Relaxed crystal structures

LaSI (Pmmn), no spin, relaxed in r2SCAN+rVV10:
{"group": "Pmmn", "origin": 2, "cell": {"a": 4.53, "b": 5.498, "c": 9.344}, "sites": [["La", "2a", 0.25, 0.25, 0.1366], ["S", "2b", 0.25, 0.75, 0.0553], ["I", "2b", 0.25, 0.75, 0.6217]]}

EuICl (Pmmn), relaxed in r2SCAN+rVV10:
{"group": "Pmmn", "origin": 2, "cell": {"a": 4.616, "b": 5.478, "c": 9.324}, "sites": [["Eu", "2a", 0.25, 0.25, 0.1559], ["Cl", "2b", 0.25, 0.75, 0.0546], ["I", "2b", 0.25, 0.75, 0.621]]}

MnBrCl (Pmmn), relaxed in r2SCAN+rVV10:
{"group": "Pmmn", "origin": 2, "cell": {"a": 3.899, "b": 3.949, "c": 10.744}, "sites": [["Mn", "2a", 0.25, 0.25, 0.269], ["Br", "2b", 0.25, 0.75, 0.1273], ["Cl", "2b", 0.25, 0.75, 0.6082]]}

CrICl (Pmmn), relaxed in r2SCAN+rVV10:
{"group": "Pmmn", "origin": 2, "cell": {"a": 3.7, "b": 5.744, "c": 8.206}, "sites": [["Cr", "2a", 0.25, 0.25, 0.1196], ["Cl", "2b", 0.25, 0.75, 0.078], ["I", "2b", 0.25, 0.75, 0.6442]]}

GdSI (Pmmn), relaxed in vdW-DF-cx:
{"group": "Pmmn", "origin": 2, "cell": {"a": 4.2, "b": 5.363, "c": 9.171}, "sites": [["Gd", "2a", 0.25, 0.25, 0.1235], ["S", "2b", 0.25, 0.75, 0.0705], ["I", "2b", 0.25, 0.75, 0.6353]]}
